Relaxed structures: Fm-3m Rh(110) on P-4m2 InGaSb2(100) [zincblende (110)]

3 cells of Rh(110) on 1 of InGaSb2(100), with [1-1-2] along [010]; the film is strained by −2.8% and −4.4% in the plane and +3.3% along its normal. The learned potential PET-MAD placed the film on the substrate, for up to three pairs of terminations. DFT then relaxed up to 6 Å on each side of the interface, with the rest of the substrate held and the rest of the film rigid, and the same atoms of each slab alone.

The interface (Ga5In5Rh27Sb10), relaxed in r2SCAN+rVV10:
47
Lattice="4.4447 0 0 0 6.3882 0 0 0 46.08" pbc="T T F"
Sb 2.215 4.46 6.634
In 4.438 5.939 7.384
Ga 2.228 3.246 9.016
Sb 0.003 1.752 9.076
In 0 0 11.293
Sb 2.222 4.681 11.293
Sb 0 1.708 13.516
Ga 2.222 3.194 13.516
In 0 0 15.738
Sb 2.222 4.681 15.738
Sb 0 1.708 17.96
Ga 2.222 3.194 17.96
In 0 0 20.183
Sb 2.222 4.681 20.183
Sb 4.432 1.729 22.392
Ga 2.211 3.203 22.403
In 4.442 6.329 24.527
Sb 2.215 4.629 24.653
Sb 0.204 1.3 27.045
Ga 1.961 3.851 27.232
Rh 2.473 1.548 28.432
Rh 4.127 3.587 28.423
Rh 1.069 5.759 28.593
Rh 1.856 3.63 29.943
Rh 3.298 5.758 29.857
Rh 0.301 1.514 29.959
Rh 2.544 1.497 31.322
Rh 4.054 3.643 31.308
Rh 1.077 5.766 31.295
Rh 0.33 1.509 32.677
Rh 1.824 3.636 32.675
Rh 3.298 5.765 32.669
Rh 2.56 1.509 34.067
Rh 4.042 3.638 34.067
Rh 1.078 5.767 34.067
Rh 0.337 1.508 35.402
Rh 1.819 3.638 35.402
Rh 3.3 5.767 35.402
Rh 2.56 1.509 36.799
Rh 4.041 3.638 36.799
Rh 1.078 5.767 36.799
Rh 0.337 1.506 38.196
Rh 1.819 3.636 38.196
Rh 3.3 5.765 38.196
Rh 2.561 1.506 39.475
Rh 4.043 3.635 39.475
Rh 1.08 5.765 39.475

The strained slab of Fm-3m Rh(110) alone (Rh27), relaxed in r2SCAN+rVV10:
27
Lattice="4.4447 0 0 0 6.3882 0 0 0 24" pbc="T T F"
Rh 2.557 1.512 6.581
Rh 4.038 3.642 6.581
Rh 1.075 5.771 6.581
Rh 0.332 1.513 7.863
Rh 1.814 3.642 7.863
Rh 3.296 5.771 7.863
Rh 2.555 1.515 9.256
Rh 4.036 3.644 9.256
Rh 1.073 5.774 9.256
Rh 0.332 1.514 10.653
Rh 1.814 3.644 10.653
Rh 3.296 5.773 10.653
Rh 2.555 1.515 12.011
Rh 4.037 3.644 12.011
Rh 1.074 5.774 12.011
Rh 0.332 1.514 13.346
Rh 1.814 3.644 13.346
Rh 3.296 5.773 13.346
Rh 2.555 1.515 14.743
Rh 4.036 3.644 14.743
Rh 1.073 5.774 14.743
Rh 0.332 1.513 16.14
Rh 1.814 3.642 16.14
Rh 3.295 5.771 16.14
Rh 2.556 1.512 17.419
Rh 4.038 3.642 17.419
Rh 1.075 5.771 17.419

The interface (Ga5In5Rh27Sb10), relaxed in r2SCAN+rVV10:
47
Lattice="4.4447 0 0 0 6.3882 0 0 0 46.08" pbc="T T F"
Sb 4.442 1.559 6.505
Ga 2.219 2.757 7.365
In 0.003 0.079 8.937
Sb 2.222 4.736 9.098
Sb 0 1.708 11.265
Ga 2.222 3.194 11.265
In 0 0 13.487
Sb 2.222 4.681 13.487
Sb 0 1.708 15.71
Ga 2.222 3.194 15.71
In 0 0 17.932
Sb 2.222 4.681 17.932
Sb 0 1.708 20.154
Ga 2.222 3.194 20.154
Sb 2.217 4.683 22.371
In 4.441 6.378 22.369
Sb 0.028 1.688 24.594
Ga 2.259 3.192 24.575
In 4.147 0.476 27.096
Sb 2.33 4.191 27.114
Rh 0.165 4.474 28.511
Rh 1.848 0.105 28.598
Rh 3.176 2.325 28.741
Rh 0.974 2.307 29.99
Rh 4 0.174 30.055
Rh 2.445 4.439 30.091
Rh 1.75 0.184 31.423
Rh 3.211 2.305 31.434
Rh 0.237 4.427 31.449
Rh 3.963 0.175 32.801
Rh 0.989 2.306 32.799
Rh 2.467 4.438 32.806
Rh 1.733 0.178 34.194
Rh 3.215 2.307 34.194
Rh 0.252 4.437 34.194
Rh 3.955 0.178 35.529
Rh 0.992 2.307 35.529
Rh 2.473 4.436 35.529
Rh 1.733 0.178 36.926
Rh 3.214 2.308 36.926
Rh 0.251 4.437 36.926
Rh 3.955 0.176 38.323
Rh 0.992 2.305 38.323
Rh 2.473 4.435 38.323
Rh 1.734 0.175 39.602
Rh 3.216 2.305 39.602
Rh 0.253 4.434 39.602
